Relaxed point defects in Ni7Pd (Fm-3m)

Each is one defect in a periodic cell, named by the atoms that it adds and removes. Nearby atoms may have rearranged, and its site needn't be the most stable one. Unless it was free, the lattice is the bulk crystal's, which may come from another functional.

One interstitial H atom (HNi56Pd8, net moment 45.2 μB), relaxed in r2SCAN with the lattice free:
65
Lattice="7.106 0 -7.106 -7.106 -7.106 0 0 7.106 -7.106" pbc="T T T"
Ni 1.779 3.551 -12.436
Ni 3.56 5.333 -12.436
Ni -1.773 -1.773 -10.663
Pd 0.013 -0.008 -10.651
Ni 1.779 1.778 -10.663
Pd 3.57 3.541 -10.673
Ni -1.773 -3.555 -8.881
Ni -3.517 -1.775 -8.883
Ni 0 -1.775 -8.883
Ni -1.773 0.004 -8.886
Ni 1.781 0.006 -8.883
Ni -3.546 1.777 -8.886
Ni 0.001 1.778 -8.886
Ni 3.56 1.778 -8.881
Ni 1.781 3.523 -8.883
Ni -1.772 3.551 -8.886
H 1.781 5.331 -8.883
Ni -0.005 -7.095 -7.097
Ni -1.772 -5.328 -7.101
Ni -3.539 -3.561 -7.097
Pd 0.013 -3.543 -7.116
Ni -5.325 -1.775 -7.075
Ni -1.773 -1.777 -7.104
Ni 1.781 -1.775 -7.102
Pd -3.536 0.014 -7.094
Ni 0.005 0.001 -7.107
Pd 3.549 -0.008 -7.116
Ni -5.327 1.777 -7.104
Ni -1.772 1.778 -7.111
Ni 1.783 1.778 -7.104
Pd -0.009 3.541 -7.094
Ni -1.772 5.333 -7.104
Ni -1.772 -7.099 -5.33
Ni -3.543 -5.328 -5.33
Ni -0.002 -5.328 -5.33
Ni -5.323 -3.555 -5.331
Ni -1.772 -3.558 -5.33
Ni -7.105 -1.773 -5.331
Ni -3.546 -1.777 -5.331
Ni 0.001 -1.777 -5.33
Ni -5.327 0.004 -5.331
Ni -1.772 -0.003 -5.33
Ni 1.783 0.004 -5.33
Ni -3.553 1.778 -5.33
Ni 0.009 1.778 -5.33
Ni -1.772 3.559 -5.33
Ni -3.539 -7.095 -3.563
Ni -5.323 -5.329 -3.557
Ni -1.772 -5.328 -3.56
Ni -7.101 -3.551 -3.553
Ni -0.005 -3.561 -3.563
Ni -5.325 -1.775 -3.558
Ni -1.772 -1.777 -3.557
Ni 1.781 -1.775 -3.586
Ni -3.549 0.001 -3.553
Pd -0.009 0.014 -3.567
Pd -3.558 -3.543 -3.545
Ni -1.772 1.778 -3.549
Ni -5.325 -7.073 -1.777
Ni -7.105 -5.329 -1.775
Ni -5.325 -3.556 -1.777
Ni -3.544 -1.775 -1.777
Ni -0.027 -1.775 -1.777
Ni -1.772 0.004 -1.775
Ni -3.549 -3.551 -0.001
